Relaxed point defects in Ba2La2O5 (Pnma)

Each is one defect in a periodic cell, named by the atoms that it adds and removes. Nearby atoms may have rearranged, and its site needn't be the most stable one. Unless it was free, the lattice is the bulk crystal's, which may come from another functional.

One O vacancy (Ba16La16O39, charge +2), relaxed in r2SCAN:
71
Lattice="-6.5805 0 6.5788 6.5805 0 6.5788 0 17.2249 0" pbc="T T T"
La 0 17.221 0.006
O -0.321 2.426 0.633
O -0.343 6.271 0.66
O 1.403 16.821 1.893
O 0.613 12.866 2.416
La 2.913 12.922 2.99
Ba 0.278 1.889 3.183
Ba 0.183 6.587 3.251
La -3.272 8.594 3.285
Ba -0.254 15.336 3.378
Ba -0.381 10.625 3.484
La -2.915 4.222 3.598
O 3.587 10.927 3.928
O -2.914 11.049 3.862
O -2.926 14.828 3.939
O 3.613 14.811 3.907
O -0.616 4.306 4.191
O -1.401 0.463 4.677
O -1.373 8.238 4.664
O 1.871 8.25 5.116
O -4.7 0.417 5.173
O 1.888 0.468 5.175
O -4.603 8.224 5.313
O -3.95 4.273 5.656
O 2.697 4.352 5.656
O 0.354 14.829 5.909
O 0.205 11.013 5.996
La 0.405 4.233 6.274
La -6.23 4.31 6.264
Ba -3.438 10.619 6.326
Ba 3.047 15.353 6.448
Ba 2.961 10.577 6.534
Ba -3.567 15.333 6.479
La 0.001 0.003 6.577
Ba 3.581 1.914 6.636
Ba -2.941 6.606 6.611
La -0.029 8.613 6.595
Ba -3.052 1.878 6.691
Ba 3.492 6.648 6.726
La 6.221 12.883 6.894
La -0.391 13.007 6.915
O -0.363 2.405 7.238
O -0.238 6.211 7.205
O 3.912 12.929 7.431
O -2.686 12.929 7.479
O -2.07 8.981 7.91
O 4.83 9.077 8.025
O -1.896 16.787 7.973
O 4.686 16.806 7.971
O 1.4 9.042 8.485
O 1.388 16.747 8.474
O 0.61 12.919 9.012
O -3.744 6.34 9.147
O 2.911 2.409 9.176
O -3.602 2.452 9.249
O 3.013 6.217 9.261
La 2.92 13.009 9.519
Ba 0.372 6.577 9.72
Ba 0.235 1.893 9.779
La -3.288 0.007 9.866
La 3.282 0.009 9.855
Ba -0.227 10.6 9.944
La -3.159 8.553 9.951
Ba -0.27 15.341 10.002
La -2.937 4.36 10.126
O -0.655 4.324 10.74
O -1.335 8.097 11.213
O -1.408 0.414 11.28
O 0.417 10.902 12.582
O 0.325 14.777 12.552
La -0.056 8.542 13.025

One O vacancy (Ba16La16O39, charge +1, atomic moments summing to 0.3 μB), relaxed in r2SCAN:
71
Lattice="-6.5805 0 6.5788 6.5805 0 6.5788 0 17.2249 0" pbc="T T T"
O -0.327 2.416 0.635
O -0.328 6.251 0.65
O 1.388 16.816 1.893
O 0.6 12.903 2.417
La 2.907 12.898 2.988
Ba 0.277 1.901 3.185
Ba 0.237 6.636 3.23
Ba -0.259 15.324 3.376
Ba -0.365 10.614 3.457
La -2.91 4.256 3.601
O -2.971 11.033 3.856
O 3.598 14.809 3.907
O 3.64 10.972 3.957
O -2.936 14.83 3.957
O -0.609 4.302 4.178
O -1.396 0.462 4.677
O -1.379 8.224 4.666
O -4.694 0.42 5.182
O 1.892 0.452 5.18
O 1.911 8.206 5.167
O -4.639 8.204 5.25
O -3.922 4.282 5.677
O 2.694 4.321 5.674
O 0.346 14.835 5.916
O 0.256 11.021 5.973
La -6.211 4.312 6.27
La 0.395 4.26 6.268
Ba -3.464 10.571 6.363
Ba 2.986 10.562 6.522
Ba -3.576 15.317 6.496
Ba 3.036 15.332 6.457
La -0.002 0.003 6.579
Ba -2.975 6.649 6.644
La -0.005 8.606 6.582
La 6.575 17.223 6.578
Ba -3.039 1.887 6.681
Ba 3.571 1.909 6.655
Ba 3.531 6.665 6.706
La 6.212 12.895 6.887
La -0.395 12.981 6.894
O -0.349 2.402 7.238
O -0.271 6.203 7.206
O -2.69 12.916 7.472
O 3.91 12.936 7.451
O -1.972 8.997 7.944
O 4.741 9.075 7.972
O -1.904 16.785 7.966
O 4.675 16.801 7.965
O 1.394 9.035 8.477
O 1.381 16.765 8.483
O 0.61 12.929 8.982
O -3.61 2.425 9.233
O 2.934 2.402 9.198
O 2.986 6.205 9.245
O -3.664 6.279 9.199
La 2.911 12.99 9.535
Ba 0.327 6.633 9.736
Ba 0.254 1.9 9.781
La -3.295 0.001 9.861
La 3.286 0.002 9.864
La -3.204 8.584 9.928
La 3.298 8.598 9.853
Ba -0.237 10.576 9.94
Ba -0.284 15.322 9.977
La -2.918 4.328 10.152
O -0.628 4.313 10.749
O -1.354 8.129 11.234
O -1.406 0.415 11.265
O 0.378 10.962 12.521
O 0.317 14.796 12.529
La -0.039 8.596 13.069

One Ba vacancy (Ba15La16O40, charge -2), relaxed in r2SCAN:
71
Lattice="-6.5805 0 6.5788 6.5805 0 6.5788 0 17.2249 0" pbc="T T T"
La 0.014 0.076 0.098
O -0.383 6.241 0.637
O 1.554 16.592 1.781
O 1.373 9.136 1.889
O 0.539 12.963 2.456
La 2.861 12.971 2.938
Ba 0.243 6.716 3.171
La 3.199 0.058 3.308
La -3.286 8.646 3.285
Ba -0.289 10.579 3.38
Ba -0.277 15.458 3.414
La -2.914 4.25 3.556
O -2.994 14.776 3.839
O -2.968 11.016 3.949
O 3.585 11.021 3.87
O 3.591 14.767 3.951
O -0.754 4.568 4.286
O -1.366 8.241 4.668
O -1.73 0.063 5.048
O -4.796 0.516 5.155
O -4.651 8.152 5.205
O 1.919 8.163 5.159
O 1.978 0.25 5.31
O -3.871 4.27 5.682
O 2.713 4.335 5.694
O 0.36 11.009 5.917
O 0.354 14.772 5.941
La -6.185 4.325 6.249
La 0.396 4.26 6.199
Ba 3.05 10.538 6.42
Ba -3.434 15.43 6.437
Ba -3.565 10.539 6.484
Ba 3.101 15.34 6.473
Ba -2.913 6.633 6.573
La -6.571 8.612 6.568
La 0.035 8.629 6.565
La 0.025 17.211 6.604
Ba -2.992 1.879 6.686
Ba 3.537 1.906 6.671
Ba 3.55 6.697 6.697
O 6.117 2.461 6.923
La -0.389 12.923 6.88
La 6.207 12.958 6.907
O -0.315 2.371 7.151
O -0.234 6.223 7.211
O -2.71 12.931 7.418
O 3.895 12.867 7.425
O -1.888 9.046 7.938
O 4.68 9.059 7.957
O 4.699 16.769 8.047
O -1.782 16.75 8.156
O 1.397 9.099 8.481
O 1.375 16.734 8.534
O 0.572 12.891 8.975
O -3.626 6.24 9.115
O 2.846 2.399 9.185
O 2.987 6.237 9.244
O -3.015 2.383 9.274
La 2.886 12.919 9.517
Ba 0.311 6.716 9.744
Ba 0.031 1.838 9.791
La -3.305 8.608 9.813
La 3.241 0.054 9.871
Ba -0.316 10.563 9.957
Ba -0.318 15.321 10.023
La -2.871 4.373 10.186
O -0.581 4.401 10.716
O -1.391 8.216 11.232
O -1.458 0.216 11.365
O 0.32 11.018 12.495
O 0.308 14.815 12.546

One La vacancy (Ba16La15O40, charge -3), loosely relaxed in r2SCAN:
71
Lattice="-6.5805 0 6.5788 6.5805 0 6.5788 0 17.2249 0" pbc="T T T"
O -0.241 2.293 0.644
O -0.243 6.325 0.645
O 1.451 9.118 1.862
O 1.451 16.723 1.862
O 0.558 12.918 2.407
La 2.849 12.919 3.019
La 3.29 0.007 3.293
Ba 0.242 2.067 3.28
Ba 0.242 6.551 3.281
La -3.279 8.647 3.286
La 3.289 8.611 3.293
La -3.277 17.194 3.288
Ba -0.249 10.493 3.396
Ba -0.248 15.346 3.399
La -3.113 4.309 3.602
O -0.915 4.308 3.663
O -2.931 11.057 3.946
O -2.931 14.782 3.944
O 3.569 11.046 4.001
O 3.569 14.793 3.998
O -1.358 0.369 4.613
O -1.359 8.248 4.615
O -4.622 0.344 5.214
O 1.915 0.341 5.214
O -4.622 8.274 5.214
O 1.913 8.275 5.214
O 4.085 4.309 5.689
O -4.075 4.309 5.778
O 0.305 11.095 5.89
O 0.303 14.745 5.893
Ba 2.928 10.529 6.511
Ba -3.597 10.552 6.499
Ba -3.597 15.289 6.496
Ba 2.928 15.31 6.51
La -0.087 0.014 6.606
La -6.576 8.622 6.579
La -0.088 8.604 6.607
La -6.576 17.221 6.578
Ba 3.542 1.931 6.655
Ba -3.121 2.021 6.731
Ba -3.119 6.596 6.731
Ba 3.541 6.687 6.655
La -0.46 12.918 6.89
La 6.135 12.919 6.906
O -0.636 2.074 7.388
O -0.634 6.545 7.387
O -2.766 12.92 7.499
O 3.839 12.919 7.484
O 4.686 9.118 7.95
O 4.686 16.724 7.949
O -1.887 9.366 8.047
O -1.886 16.473 8.047
O 1.408 9.169 8.466
O 1.409 16.672 8.466
O 0.574 12.919 8.981
O 2.968 2.312 9.19
O 2.968 6.306 9.189
O -3.624 2.421 9.373
O -3.621 6.198 9.373
La 2.877 12.919 9.57
Ba 0.336 1.888 9.696
Ba 0.336 6.729 9.694
La -2.533 4.308 9.995
Ba -0.311 10.552 9.95
Ba -0.31 15.289 9.953
O -0.223 4.309 10.456
O -1.367 0.421 11.236
O -1.367 8.197 11.236
O 0.306 11.061 12.511
O 0.305 14.779 12.513
La 0.047 4.309 12.795

One interstitial O atom (Ba16La16O41, charge -2), loosely relaxed in r2SCAN:
73
Lattice="-6.5805 0 6.5788 6.5805 0 6.5788 0 17.2249 0" pbc="T T T"
La 0.084 12.901 0.321
O -0.373 2.411 0.628
O -0.344 6.174 0.59
O 1.4 8.875 1.815
O 1.361 16.867 1.856
O 0.23 12.908 2.7
La 2.91 12.912 2.931
Ba 0.245 1.909 3.177
Ba 0.295 6.652 3.151
La 3.262 0.014 3.288
La -3.213 8.579 3.27
La 3.287 8.614 3.299
La -3.261 17.196 3.285
Ba 0.01 10.443 3.522
Ba -0.073 15.354 3.541
La -2.872 4.293 3.588
O -2.752 10.9 3.915
O -2.778 14.869 3.91
O 2.924 10.887 3.974
O 3.237 14.938 3.958
O -0.581 4.278 4.179
O -1.434 0.515 4.745
O -1.423 7.978 4.722
O 1.8 8.038 5.136
O -4.677 8.086 5.127
O -4.686 0.533 5.173
O 1.812 0.5 5.159
O -3.871 4.3 5.678
O 2.691 4.293 5.697
O 0.186 10.869 6.086
O 0.301 14.873 6.089
La -6.18 4.282 6.269
La 0.395 4.29 6.283
Ba -3.504 10.485 6.396
Ba -3.536 15.334 6.39
Ba 3.018 15.161 6.535
La 0.004 0.019 6.641
La -0.015 8.501 6.616
Ba 2.928 10.655 6.59
Ba -3.022 1.911 6.666
Ba 3.555 1.886 6.663
Ba -3.073 6.696 6.698
Ba 3.56 6.714 6.651
La -0.271 12.873 7.006
O -4.022 12.913 7.191
O 4.312 12.905 7.224
O -0.324 2.416 7.281
O -0.369 6.124 7.3
O 4.621 8.961 7.87
O 4.608 16.865 7.901
O -1.911 9.042 7.992
O -1.923 16.753 7.987
O 1.495 12.696 8.43
O 1.405 8.935 8.486
O 1.345 16.802 8.56
O -1.424 12.858 8.994
O -3.671 2.438 9.203
O 3 2.399 9.201
O -3.632 6.154 9.239
O 2.999 6.157 9.17
La 3.579 12.874 9.414
Ba 0.319 1.884 9.819
Ba 0.319 6.691 9.815
Ba -0.155 10.63 9.833
Ba -0.354 15.17 9.9
La -2.888 4.287 10.183
O -0.587 4.283 10.77
O -1.405 0.436 11.214
O -1.379 8.179 11.186
O 0.384 10.906 12.376
O 0.336 14.92 12.397
La -0.015 8.638 13.094
La -0.02 17.191 13.115

One interstitial Ba atom (Ba17La16O40, charge +2), relaxed in r2SCAN:
73
Lattice="-6.5805 0 6.5788 6.5805 0 6.5788 0 17.2249 0" pbc="T T T"
O 0.058 2.267 0.504
O -0.232 6.198 0.507
O 1.411 16.893 1.701
O 1.39 8.928 1.936
O 0.64 12.917 2.419
La 2.934 12.826 2.987
Ba -0.018 6.769 3.063
Ba 0.278 1.927 3.169
La 3.266 8.417 3.284
Ba -0.305 10.568 3.377
Ba -0.155 15.334 3.437
La -2.871 4.213 3.687
O 3.558 14.806 3.829
O 3.577 10.862 3.922
La 3.62 4.425 3.999
O -2.966 11.029 3.989
O -2.928 14.717 3.96
O -0.53 4.349 4.114
O -1.428 0.429 4.56
O -1.503 8.221 4.784
O 1.722 0.256 5
O -4.84 8.296 5.1
O 1.608 7.033 5.217
O -3.84 4.199 5.843
O 0.426 10.837 5.889
La 0.786 4.753 6.004
O 0.173 14.786 5.998
O 3.094 4.27 6.198
Ba 2.826 15.206 6.4
La -0.153 0.097 6.513
Ba -3.567 10.522 6.514
Ba 3.059 10.512 6.483
Ba -3.633 15.133 6.486
La 6.329 17.062 6.532
Ba -3.8 1.459 6.603
Ba -3.236 6.853 6.568
La -0.022 8.469 6.577
La 6.542 8.688 6.571
Ba 3.086 1.746 6.846
La -0.373 12.803 6.848
Ba 3.652 6.744 6.92
La 6.135 12.895 6.927
O 0.245 2.61 7.051
O -0.475 6.054 7.322
O 3.797 12.818 7.41
O -2.645 12.807 7.475
Ba -1.889 3.886 7.681
O -2.08 17.019 7.79
O 4.522 16.594 7.864
O -1.885 8.901 8.053
O 4.75 9.052 8.094
O 1.381 16.872 8.31
O 1.436 8.959 8.369
O 0.57 12.848 8.951
O -3.276 6.081 9.097
O 2.977 2.282 9.443
O -3.52 2.575 9.355
O 3.046 6.21 9.469
La 2.878 12.88 9.55
La -3.288 0 9.842
Ba 0.339 1.804 9.778
Ba 0.203 6.719 9.818
La 3.304 17.043 9.829
La 3.233 8.683 9.9
Ba -0.208 15.302 9.941
Ba -0.312 10.491 9.956
O -0.644 4.271 10.573
O -1.418 0.354 11.148
O -1.573 8.136 11.403
O 1.629 0.018 11.504
O 0.294 11.018 12.518
O 0.271 14.701 12.48
La 0.337 4.263 12.75

One interstitial La atom (Ba16La17O40, charge +3), loosely relaxed in r2SCAN:
73
Lattice="-6.5805 0 6.5788 6.5805 0 6.5788 0 17.2249 0" pbc="T T T"
La 0.019 17.208 0.019
O -0.359 6.25 0.6
O -0.308 2.366 0.67
La -0.551 11.318 1.439
O 1.263 9.621 1.848
O 1.502 16.646 1.848
O 0.525 12.696 2.947
La 2.845 12.882 2.928
La -3.205 0.099 3.225
Ba 0.356 1.871 3.175
Ba 0.179 6.687 3.179
La 3.231 8.651 3.233
La -3.12 8.616 3.275
Ba -0.306 15.197 3.294
La -2.819 4.247 3.576
O -2.664 11.07 3.792
O -3.041 14.819 3.781
O 3.729 11.123 3.995
O 3.984 14.488 4.113
O -0.52 4.306 4.156
Ba -0.044 10.515 4.4
O -1.415 0.574 4.665
O -1.389 8.151 4.827
O -4.742 0.36 5.045
O 1.933 0.307 5.083
O 1.749 8.464 5.146
O -4.62 8.222 5.158
O -3.982 4.268 5.616
O 2.695 4.334 5.641
O 0.368 14.767 6.001
La -6.257 4.245 6.287
La 0.409 4.196 6.263
Ba -3.516 10.54 6.415
Ba -3.625 15.257 6.395
Ba 2.921 10.486 6.498
Ba 3.048 15.373 6.521
La -0.01 17.203 6.477
Ba -3.065 1.872 6.632
Ba 3.553 1.88 6.592
Ba -3.033 6.586 6.633
Ba 3.527 6.678 6.654
La -0.026 8.3 6.801
O 0.31 11.107 6.797
O -0.388 2.352 7.193
La -0.459 13.17 7.299
O -0.304 6.054 7.373
O 4.165 12.778 7.378
O -2.77 12.893 7.406
O -1.987 8.982 7.946
O 4.788 9.225 7.885
O -1.779 16.544 7.981
O 4.751 16.785 7.968
O 1.56 16.976 8.26
O 1.513 8.747 8.498
O 2.944 2.468 9.131
O -3.539 2.359 9.227
O 3.244 6.244 9.247
O -3.792 6.322 9.182
La 2.947 12.919 9.501
O 0.469 13.039 9.546
Ba 0.288 2.033 9.736
Ba -0.217 10.343 9.746
La -3.21 17.184 9.807
Ba 0.472 6.511 9.893
Ba 0.063 15.752 9.916
La -2.953 4.356 10.109
O -0.706 4.288 10.798
O -1.366 0.432 11.234
O -1.386 8.14 11.163
La -0.905 13.163 11.78
O 0.13 11.09 12.437
O 0.294 14.806 12.511
La 0.033 8.451 13.009

One interstitial La atom (Ba16La17O40, charge +2, atomic moments summing to 0.4 μB), relaxed in r2SCAN:
73
Lattice="-6.5805 0 6.5788 6.5805 0 6.5788 0 17.2249 0" pbc="T T T"
O -0.332 6.239 0.585
O -0.283 2.355 0.673
La -0.551 11.269 1.48
O 1.277 9.511 1.854
O 1.493 16.645 1.861
O 0.596 12.673 2.938
La 2.893 12.903 2.978
Ba 0.375 1.862 3.175
Ba 0.173 6.69 3.157
Ba -0.362 15.125 3.209
La -3.117 8.621 3.274
La 3.226 8.641 3.267
La -2.804 4.234 3.587
O -2.623 11.045 3.686
O -3.13 14.875 3.701
O 3.701 11.093 4.036
O -0.5 4.311 4.137
O 3.995 14.537 4.169
Ba 0.011 10.511 4.392
O -1.45 0.624 4.646
O -1.373 8.167 4.818
O -4.733 0.387 5.039
O 1.914 0.368 5.087
O -4.602 8.215 5.157
O 1.769 8.477 5.194
O -3.969 4.271 5.626
O 2.714 4.329 5.652
O 0.14 14.831 5.902
La 0.417 4.202 6.249
La -6.246 4.231 6.276
Ba -3.484 10.552 6.436
Ba -3.559 15.255 6.371
La -0.035 17.21 6.44
Ba 3.557 1.857 6.582
Ba -3.032 6.6 6.649
Ba 2.868 10.578 6.557
Ba 2.973 15.326 6.556
La -6.554 17.2 6.58
Ba -3.068 1.865 6.663
Ba 3.543 6.702 6.656
La -0.037 8.322 6.817
O 0.143 11.005 6.81
O -0.419 2.381 7.162
La -0.386 13.154 7.29
O -0.301 6.047 7.378
O 4.409 12.821 7.414
O -2.74 12.903 7.455
O 4.748 9.179 7.828
O 4.732 16.772 7.937
O -2.028 8.938 7.955
O -1.802 16.641 7.992
O 1.526 17.031 8.24
O 1.5 8.76 8.524
O 2.927 2.498 9.105
O -3.532 2.344 9.25
O 3.272 6.229 9.245
O -3.801 6.298 9.204
La 2.882 12.933 9.483
O 0.375 12.99 9.643
Ba 0.26 2.015 9.688
La 3.357 0.135 9.782
Ba -0.255 10.34 9.776
Ba 0.494 6.504 9.892
Ba 0.081 15.731 9.885
La -3.214 17.136 9.851
La -2.946 4.338 10.121
O -0.69 4.275 10.787
O -1.355 8.095 11.138
O -1.343 0.458 11.219
La -0.859 13.199 11.852
O 0.163 11.082 12.469
O 0.395 14.855 12.48
La 0.047 8.457 12.993

O in place of one Ba atom (Ba15La16O41, charge -2), loosely relaxed in r2SCAN:
72
Lattice="-6.5805 0 6.5788 6.5805 0 6.5788 0 17.2249 0" pbc="T T T"
La -0.019 0.053 0.067
O -0.406 6.273 0.655
O 1.575 16.22 1.778
O 1.366 9.155 1.891
O 1.064 0.327 2.283
O 0.532 12.991 2.465
La 2.846 13.029 2.95
Ba 0.222 6.754 3.176
La -3.294 8.677 3.314
La 3.238 0.056 3.403
Ba -0.286 10.613 3.385
Ba -0.367 15.514 3.456
La -2.93 4.283 3.604
O 3.559 11.056 3.842
O -3.015 14.797 3.8
O -2.962 11.031 4
O 3.601 14.79 4.015
O -0.759 4.611 4.274
O -1.374 8.26 4.687
O -1.75 0.082 5.048
O -4.749 0.486 5.236
O -4.665 8.176 5.23
O 1.908 8.177 5.165
O 2.037 0.257 5.431
O -3.858 4.293 5.738
O 2.685 4.374 5.71
O 0.375 11.028 5.917
O 0.237 14.816 5.976
La 0.363 4.295 6.201
La -6.196 4.362 6.253
Ba -3.374 15.422 6.339
Ba 3.064 10.556 6.404
Ba -3.597 10.576 6.523
La 0.003 0.045 6.617
Ba -2.919 6.67 6.597
La 6.569 8.639 6.582
La 0.027 8.66 6.573
Ba 3.009 15.31 6.553
Ba 3.543 1.951 6.685
Ba 3.53 6.726 6.742
Ba -3.034 1.898 6.781
O 6.097 2.479 6.809
La -0.403 12.922 6.89
La 6.215 12.995 6.91
O -0.342 2.409 7.16
O -0.24 6.256 7.222
O -2.712 12.961 7.432
O 3.908 12.842 7.461
O -1.891 9.075 7.952
O 4.673 9.081 7.99
O 4.613 16.784 7.996
O -1.852 16.812 8.134
O 1.398 9.124 8.492
O 1.321 16.795 8.571
O 0.571 12.914 8.978
O -3.645 6.255 9.118
O 2.825 2.448 9.196
O 2.967 6.266 9.288
O -2.889 2.396 9.375
La 2.878 12.899 9.534
Ba 0.014 1.921 9.811
Ba 0.293 6.767 9.754
La -3.319 8.625 9.818
La 3.208 0.122 9.862
Ba -0.339 10.59 9.97
Ba -0.32 15.345 10.004
La -2.862 4.407 10.214
O -0.583 4.486 10.722
O -1.413 8.274 11.249
O -1.415 0.265 11.341
O 0.291 11.042 12.506
O 0.352 14.812 12.499

O in place of one Ba atom (Ba15La16O41, charge -4), loosely relaxed in r2SCAN:
72
Lattice="-6.5805 0 6.5788 6.5805 0 6.5788 0 17.2249 0" pbc="T T T"
La -0.061 0.137 0.101
O -0.426 6.296 0.731
O 1.503 16.733 1.804
O 1.378 9.185 1.885
O 0.478 12.975 2.42
La 2.82 12.823 2.916
Ba 0.197 6.655 3.221
La 2.991 0.552 3.278
Ba -0.339 10.565 3.343
Ba -0.208 15.505 3.425
La -3.118 4.268 3.491
La 3.598 4.261 3.678
O 3.63 10.91 3.842
O -3.064 14.756 3.939
O -3.041 11.021 3.974
O 3.664 14.458 3.978
O 1.894 2.849 4.219
O -1.079 4.656 4.398
O -1.36 8.253 4.611
O -1.727 0.025 5.02
O 1.914 8.189 5.093
O -4.786 0.461 5.236
O 1.858 17.161 5.206
O -4.583 8.184 5.3
O -4.075 4.261 5.627
La 0.648 4.027 5.837
O 0.359 10.99 5.889
O 0.251 14.687 5.961
O 3.1 4.466 6.073
Ba 3.192 15.321 6.35
Ba 3.049 10.534 6.399
Ba -2.823 1.984 6.483
Ba -2.788 6.456 6.481
La 0.04 8.584 6.51
Ba -3.588 10.482 6.497
Ba -3.495 15.482 6.539
La -6.574 8.576 6.576
La 0.003 17.096 6.617
Ba 3.363 1.875 6.673
Ba 3.457 6.793 6.782
O 5.948 2.446 6.919
La -0.433 12.869 6.906
La 6.148 12.95 6.884
O -0.019 2.275 7.009
O -0.03 6.183 7.018
O -2.753 12.896 7.404
O 3.852 12.828 7.462
O -1.856 8.941 7.911
O 4.714 9.155 8.007
O 4.682 16.707 8.086
O -1.894 16.836 8.161
O 1.433 9.097 8.411
O 1.329 16.658 8.541
O -2.515 2.522 8.934
O 0.51 12.878 9.024
O -3.637 6.192 9.07
O 2.787 2.305 9.222
O 2.85 6.322 9.313
Ba 0.199 6.624 9.595
La 2.823 12.942 9.552
Ba -0.003 1.875 9.664
La -3.304 8.514 9.773
La 3.249 8.662 9.895
La 3.18 17.189 9.876
Ba -0.309 10.503 9.981
Ba -0.516 15.389 10.021
O -0.554 4.376 10.679
O -1.346 8.209 11.206
O -1.653 0.277 11.365
O 0.31 11.014 12.488
O 0.129 14.869 12.573
La 0.208 4.333 12.827

O in place of one Ba atom (Ba15La16O41, charge -3, atomic moments summing to 0.9 μB), loosely relaxed in r2SCAN:
72
Lattice="-6.5805 0 6.5788 6.5805 0 6.5788 0 17.2249 0" pbc="T T T"
La 0.001 8.598 0
La -0.031 0.09 0.081
O -0.428 6.268 0.687
O 1.548 16.632 1.742
O 1.358 9.146 1.891
O 0.514 12.97 2.443
La 2.845 12.931 2.917
La 3.178 0.171 3.247
Ba 0.199 6.677 3.205
Ba -0.307 10.573 3.369
Ba -0.208 15.495 3.416
La -3.068 4.262 3.517
O 3.588 10.981 3.837
O 3.628 14.694 3.893
O -3.061 14.756 3.862
O -2.997 11.021 3.969
O -1.017 4.675 4.419
O 1.946 2.994 4.618
O -1.377 8.251 4.643
O -1.748 0.025 5.01
O -4.821 0.459 5.136
O 1.894 8.17 5.113
O -4.635 8.169 5.248
O 1.875 17.185 5.172
O -4.042 4.251 5.639
O 0.354 10.991 5.905
O 0.291 14.694 5.936
O 2.955 4.47 5.973
La 0.461 4.177 6.093
Ba 3.039 10.543 6.385
Ba 3.12 15.294 6.389
Ba -3.479 15.422 6.438
Ba -2.94 1.913 6.527
Ba -2.868 6.53 6.507
La 0.018 8.604 6.547
Ba -3.592 10.52 6.493
Ba 3.392 1.844 6.62
La 0.005 17.152 6.578
Ba 3.501 6.794 6.755
O 5.99 2.439 6.904
La -0.426 12.887 6.89
La 6.187 12.944 6.899
O -0.221 2.311 7.081
O -0.159 6.22 7.16
O 3.875 12.827 7.419
O -2.755 12.911 7.393
O -1.893 9.007 7.922
O 4.682 9.12 7.982
O 4.697 16.686 8.04
O -1.81 16.69 8.122
O 1.402 9.103 8.449
O 1.373 16.7 8.473
O -2.734 2.378 9.026
O 0.532 12.882 9.003
O -3.646 6.196 9.081
O 2.788 2.352 9.177
O 2.899 6.292 9.28
La 2.853 12.911 9.514
Ba 0.018 1.847 9.719
Ba 0.244 6.684 9.697
La -3.32 8.547 9.777
La 3.214 17.222 9.831
La 3.261 8.665 9.88
Ba -0.334 10.54 9.967
Ba -0.354 15.347 10.007
La -2.944 4.267 10.176
O -0.602 4.377 10.667
O -1.4 8.231 11.234
O -1.534 0.222 11.351
O 0.304 11.006 12.49
O 0.256 14.808 12.54
La 0.245 4.319 12.809

O in place of one La atom (Ba16La15O41, charge -1), loosely relaxed in r2SCAN:
72
Lattice="-6.5805 0 6.5788 6.5805 0 6.5788 0 17.2249 0" pbc="T T T"
O 0.096 2.249 0.615
O 0.112 6.365 0.621
O 1.521 9.149 1.831
O 1.514 16.696 1.833
O 0.629 12.924 2.424
La 2.932 12.915 2.974
Ba 0.258 6.492 3.25
La 3.27 0.054 3.324
Ba 0.238 2.127 3.252
La 3.278 8.569 3.32
Ba -0.259 10.508 3.312
Ba -0.248 15.34 3.336
La -3.215 4.308 3.546
O -1.007 4.317 3.452
O -2.919 11.04 3.908
O 3.645 11.019 3.937
O -2.908 14.793 3.917
O 3.627 14.816 3.938
O -1.35 8.206 4.646
O -1.351 0.409 4.657
O -4.694 0.281 5.095
O -4.694 8.333 5.089
O 1.889 0.462 5.266
O 1.886 8.146 5.254
O 4.246 4.311 5.637
O -4.078 4.309 5.746
O 0.238 10.977 5.908
O 0.233 14.881 5.932
La -0.034 8.706 6.514
Ba -3.522 10.483 6.45
Ba 3.022 10.518 6.498
Ba 3.012 15.329 6.497
Ba -3.523 15.358 6.455
La -0.042 17.166 6.532
Ba 3.613 1.983 6.576
Ba 3.604 6.637 6.571
La -6.558 8.647 6.584
La -6.562 17.186 6.586
Ba -3.43 2.01 6.767
Ba -3.424 6.608 6.78
La -0.395 12.925 6.87
La 6.209 12.922 6.894
O -0.406 4.279 7.248
O -2.653 12.92 7.448
O 3.872 12.921 7.457
O -1.1 3.083 7.75
O -1.122 5.465 7.74
O -1.82 8.887 8.017
O 4.723 9.149 7.951
O 4.721 16.69 7.955
O -1.832 16.922 8.023
O 1.411 9.154 8.389
O 1.408 16.699 8.401
O 0.573 12.924 8.945
O 2.893 2.285 9.118
O 2.873 6.325 9.103
O -3.651 2.426 9.418
O -3.624 6.187 9.431
La 2.903 12.92 9.565
Ba 0.303 1.844 9.738
Ba 0.28 6.776 9.689
La 3.32 -0.001 9.826
La -2.39 4.296 9.83
La 3.312 8.606 9.816
Ba -0.233 10.511 9.988
Ba -0.246 15.336 9.981
O -0.014 4.318 10.459
O -1.388 0.431 11.284
O -1.383 8.177 11.283
O 0.399 11.085 12.493
O 0.395 14.755 12.486
La 0.096 4.308 12.765

O in place of one La atom (Ba16La15O41, charge -3), loosely relaxed in r2SCAN:
72
Lattice="-6.5805 0 6.5788 6.5805 0 6.5788 0 17.2249 0" pbc="T T T"
O -0.267 2.282 0.718
O -0.112 6.316 0.664
O 1.436 9.099 1.829
O 1.51 16.68 1.858
O 0.595 12.889 2.364
O 2.772 6.193 2.979
La 2.877 12.919 2.991
Ba 0.303 2.11 3.328
Ba 0.148 6.486 3.306
La 3.212 8.597 3.339
Ba -0.299 10.511 3.342
Ba -0.212 15.334 3.318
La -3.223 17.207 3.267
La -3.218 4.307 3.601
O -1.018 4.261 3.694
O -2.984 11.049 3.889
O 3.68 14.761 3.922
O 3.547 11.019 3.999
O -2.889 14.78 3.961
O -1.252 0.351 4.544
O -1.38 8.308 4.577
O -4.711 8.259 5.129
O 2.023 0.325 5.159
O -4.501 0.376 5.245
O 1.865 8.292 5.275
O 4.17 4.307 5.675
O -4.056 4.332 5.806
O 0.444 14.648 5.798
O 0.177 10.991 5.915
Ba 3.074 15.316 6.44
Ba -3.594 10.504 6.454
Ba 2.896 10.542 6.528
Ba -3.557 15.318 6.495
La 0.046 17.135 6.529
La -6.498 0.051 6.581
Ba 3.548 1.953 6.641
Ba -2.806 2.12 6.626
Ba 3.524 6.653 6.584
La -0.137 8.642 6.55
La 6.541 8.601 6.563
Ba -3.379 6.614 6.861
La -0.432 12.929 6.858
La 6.18 12.925 6.862
O -0.295 2.013 7.182
O -0.659 6.374 7.168
O -2.73 12.87 7.47
O 3.884 12.909 7.472
O 4.641 9.12 7.915
O 4.758 16.688 7.938
O -1.32 5.348 7.989
O -1.92 9.162 8.048
O -1.793 16.534 7.996
O 1.337 9.131 8.432
O 1.504 16.592 8.439
O 0.577 12.86 8.95
O 2.93 6.308 9.126
O 2.944 2.297 9.172
O -3.403 2.426 9.259
Ba 0.332 1.874 9.594
La 2.889 12.958 9.551
Ba 0.286 6.72 9.662
La -3.223 0.031 9.811
La 3.26 8.625 9.828
La -2.43 4.397 9.928
Ba -0.335 10.516 9.945
Ba -0.254 15.29 9.946
O -0.049 4.274 10.518
O -1.279 0.349 11.207
O -1.413 8.107 11.227
O 0.316 11.038 12.478
O 0.368 14.778 12.486
La 0.091 4.265 12.808
